Relaxed crystal structures

TbScO3 (Pnma), relaxed in PBE:
{"group": "Pnma", "cell": {"a": 5.754, "b": 7.992, "c": 5.47}, "sites": [["Tb", "4c", 0.0615, 0.25, 0.4799], ["Sc", "4a", 0, 0, 0], ["O", "4c", 0.4454, 0.25, 0.6276], ["O", "8d", 0.1952, 0.5671, 0.693]]}

EuHfO3 (Pnma), relaxed in PBE:
{"group": "Pnma", "cell": {"a": 5.851, "b": 8.182, "c": 5.757}, "sites": [["Eu", "4c", 0.0408, 0.25, 0.4891], ["Hf", "4a", 0, 0, 0], ["O", "4c", 0.4772, 0.25, 0.5846], ["O", "8d", 0.2133, 0.5452, 0.7123]]}

YbHfO3 (Pnma), relaxed in PBE:
{"group": "Pnma", "cell": {"a": 5.807, "b": 8.038, "c": 5.588}, "sites": [["Yb", "4c", 0.0566, 0.25, 0.4831], ["Hf", "4a", 0, 0, 0], ["O", "4c", 0.4602, 0.25, 0.6108], ["O", "8d", 0.2017, 0.5586, 0.6979]]}

SmLuO3 (Pnma), relaxed in PBE:
{"group": "Pnma", "cell": {"a": 5.969, "b": 8.379, "c": 5.701}, "sites": [["Sm", "4c", 0.0555, 0.25, 0.4795], ["Lu", "4a", 0, 0, 0], ["O", "4c", 0.4347, 0.25, 0.6379], ["O", "8d", 0.1938, 0.5736, 0.691]]}

NdSmLu2O6 (P21/m), relaxed in PBE:
{"group": "P2_1/m", "cell": {"a": 5.992, "b": 8.395, "c": 5.729, "beta": 90.01}, "sites": [["Nd", "2e", 0.0557, 0.25, 0.481], ["Sm", "2e", 0.5548, 0.25, 0.0208], ["Lu", "2a", 0, 0, 0], ["Lu", "2d", 0.5, 0, 0.5], ["O", "2e", 0.4408, 0.25, 0.6383], ["O", "2e", 0.9345, 0.25, 0.8693], ["O", "4f", 0.1955, 0.5704, 0.6924], ["O", "4f", 0.6937, 0.5732, 0.8086]]}
